Relaxed crystal structures

Co2VGa (Fm-3m), relaxed in PBE:
{"group": "Fm-3m", "cell": {"a": 5.762}, "sites": [["Co", "8c", 0.25, 0.25, 0.25], ["V", "4a", 0, 0, 0], ["Ga", "4b", 0.5, 0.5, 0.5]]}
